Relaxed structures: R-3m KPrTe2(10-14) on F-43m DyNiSb(110)

2 cells of KPrTe2(10-14) on 3 of DyNiSb(110), with [1-210] along [1-10]; the film is strained by −2.9% and −3.8% in the plane and +1.2% along its normal. The learned potential PET-MAD placed the film on the substrate, for up to three pairs of terminations. DFT then relaxed up to 6 Å on each side of the interface, with the rest of the substrate held and the rest of the film rigid, and the same atoms of each slab alone.

The interface (30 Dy, 14 K, 30 Ni, 14 Pr, 30 Sb and 28 Te atoms), relaxed in r2SCAN+rVV10:
146
Lattice="4.4503 0 0 0 18.881 0 0 0 57.6" pbc="T T F"
Sb 2.225 0.064 6.628
Sb 2.225 6.357 6.628
Sb 2.225 12.651 6.628
Dy 2.222 3.194 6.687
Dy 2.222 9.488 6.687
Dy 2.222 15.782 6.687
Ni 4.447 1.507 6.88
Ni 4.447 7.801 6.88
Ni 4.447 14.094 6.88
Sb 4.448 3.159 8.919
Ni 2.225 4.696 8.937
Dy 0 6.29 8.943
Sb 4.448 9.453 8.919
Ni 2.225 10.99 8.937
Dy 0 12.584 8.943
Sb 4.448 15.747 8.919
Ni 2.225 17.284 8.937
Dy 0 18.877 8.943
Sb 2.225 0 11.173
Ni 0 1.573 11.173
Dy 2.225 3.147 11.173
Sb 2.225 6.294 11.173
Ni 0 7.867 11.173
Dy 2.225 9.441 11.173
Sb 2.225 12.587 11.173
Ni 0 14.161 11.173
Dy 2.225 15.734 11.173
Dy 0 0 13.398
Sb 0 3.147 13.398
Ni 2.225 4.72 13.398
Dy 0 6.294 13.398
Sb 0 9.441 13.398
Ni 2.225 11.014 13.398
Dy 0 12.587 13.398
Sb 0 15.734 13.398
Ni 2.225 17.308 13.398
Sb 2.225 0 15.623
Ni 0 1.573 15.623
Dy 2.225 3.147 15.623
Sb 2.225 6.294 15.623
Ni 0 7.867 15.623
Dy 2.225 9.441 15.623
Sb 2.225 12.587 15.623
Ni 0 14.161 15.623
Dy 2.225 15.734 15.623
Dy 0 0 17.849
Sb 0 3.147 17.849
Ni 2.225 4.72 17.849
Dy 0 6.294 17.849
Sb 0 9.441 17.849
Ni 2.225 11.014 17.849
Dy 0 12.587 17.849
Sb 0 15.734 17.849
Ni 2.225 17.308 17.849
Sb 2.225 0 20.074
Ni 0 1.573 20.074
Dy 2.225 3.147 20.074
Sb 2.225 6.294 20.074
Ni 0 7.867 20.074
Dy 2.225 9.441 20.074
Sb 2.225 12.587 20.074
Ni 0 14.161 20.074
Dy 2.225 15.734 20.074
Sb 0 15.735 22.242
Ni 2.225 4.7 22.342
Dy 0 6.273 22.302
Sb 0 9.425 22.272
Ni 2.225 11.013 22.272
Dy 0 12.555 22.262
Ni 2.225 17.346 22.282
Dy 0 0.014 22.357
Sb 0 3.132 22.352
Ni 0 14.103 24.416
Dy 2.225 15.708 24.4
Sb 2.226 6.315 24.544
Ni 0 7.86 24.478
Dy 2.225 9.463 24.501
Sb 2.226 12.591 24.483
Sb 2.225 0.001 24.649
Dy 2.225 3.179 24.642
Ni 0 1.495 24.679
Sb 0 15.702 26.493
Sb 0 9.561 26.653
Ni 2.226 11.05 26.652
Dy 0.001 12.625 26.715
Ni 2.224 17.199 26.666
Ni 2.226 4.835 26.818
Dy 0.001 6.484 26.759
Sb 0.001 3.215 26.867
Dy 0 18.822 26.934
Te 2.226 6.593 28.961
Te 2.228 12.631 29.037
Te 2.229 17.377 29.252
Pr 0.005 15.079 29.535
Pr 0.002 4.45 29.786
K 0.011 9.714 29.966
Te 2.227 2.48 30.608
K 0.003 0.192 30.908
Te 0.001 14.848 32.877
Te 0.001 5.435 33.05
Pr 2.226 3.278 33.616
Te 0 10.499 33.622
K 2.226 7.891 33.691
Pr 2.226 12.722 33.674
K 2.226 17.318 33.77
Te 0.001 0.998 33.958
Te 2.227 3.406 36.836
Te 2.227 12.847 36.836
Pr 4.45 1.169 37.001
K 4.449 5.885 37.002
Pr 4.45 10.609 37.001
K 4.449 15.325 37.002
Te 2.222 8.366 37.169
Te 2.222 17.807 37.169
Te 0.002 1.268 40.224
Te 0.002 10.708 40.224
K 2.224 3.746 40.39
Pr 2.224 8.47 40.389
K 2.224 13.187 40.39
Pr 2.224 17.911 40.389
Te 4.447 6.228 40.557
Te 4.447 15.668 40.557
Te 2.227 8.57 43.612
Te 2.227 18.01 43.612
K 4.449 1.608 43.778
Pr 4.45 6.332 43.777
K 4.449 11.048 43.778
Pr 4.45 15.772 43.777
Te 2.222 4.089 43.945
Te 2.222 13.53 43.945
Te 4.448 6.332 47.04
Te 4.448 15.773 47.04
Te 4.446 1.856 47.238
Pr 2.224 4.116 47.194
K 2.223 8.807 47.221
Te 4.446 11.297 47.238
Pr 2.224 13.556 47.194
K 2.223 18.247 47.221
Pr 4.449 1.762 50.384
Pr 4.449 11.203 50.384
Te 2.227 4.033 50.453
Te 2.227 13.474 50.453
K 0.002 6.594 50.618
K 0.002 16.034 50.618
Te 2.224 9.114 50.862
Te 2.224 18.555 50.862

The strained slab of R-3m KPrTe2(10-14) alone (14 K, 14 Pr and 28 Te atoms), relaxed in r2SCAN+rVV10:
56
Lattice="4.4503 0 0 0 18.881 0 0 0 34.56" pbc="T T F"
Te 2.222 7.676 6.855
Te 2.222 17.117 6.858
K 4.447 0.782 6.994
K 4.447 10.222 6.994
Te 2.222 3.344 7.26
Te 2.222 12.785 7.26
Pr 4.447 5.594 7.37
Pr 4.447 15.036 7.371
K 2.221 8.016 10.448
Pr 2.221 3.241 10.483
Te 4.446 5.503 10.462
Pr 2.222 12.682 10.482
Te 4.446 14.944 10.462
K 2.221 17.456 10.45
Te 4.447 1.044 10.641
Te 4.447 10.484 10.641
Te 2.225 3.298 13.719
Te 2.225 12.739 13.719
Pr 4.447 1.06 13.884
K 4.447 5.777 13.885
Pr 4.447 10.501 13.884
K 4.447 15.217 13.885
Te 2.219 8.258 14.052
Te 2.219 17.699 14.052
Te 4.45 1.16 17.107
Te 4.45 10.6 17.107
K 2.222 3.638 17.273
Pr 2.222 8.362 17.272
K 2.222 13.079 17.273
Pr 2.222 17.803 17.272
Te 4.444 6.12 17.44
Te 4.444 15.56 17.44
Te 2.225 8.461 20.495
Te 2.225 17.902 20.495
K 4.447 1.5 20.661
Pr 4.447 6.224 20.66
K 4.447 10.94 20.661
Pr 4.447 15.664 20.66
Te 2.219 3.981 20.828
Te 2.219 13.422 20.828
Te 4.445 6.224 23.923
Te 4.445 15.665 23.923
Te 4.443 1.748 24.121
Pr 2.221 4.008 24.077
K 2.22 8.699 24.104
Te 4.443 11.189 24.121
Pr 2.221 13.448 24.077
K 2.22 18.139 24.104
Pr 4.446 1.654 27.267
Te 2.224 3.925 27.336
Pr 4.446 11.095 27.267
Te 2.224 13.366 27.336
K 4.449 6.486 27.501
K 4.449 15.926 27.501
Te 2.221 9.006 27.745
Te 2.221 18.447 27.745
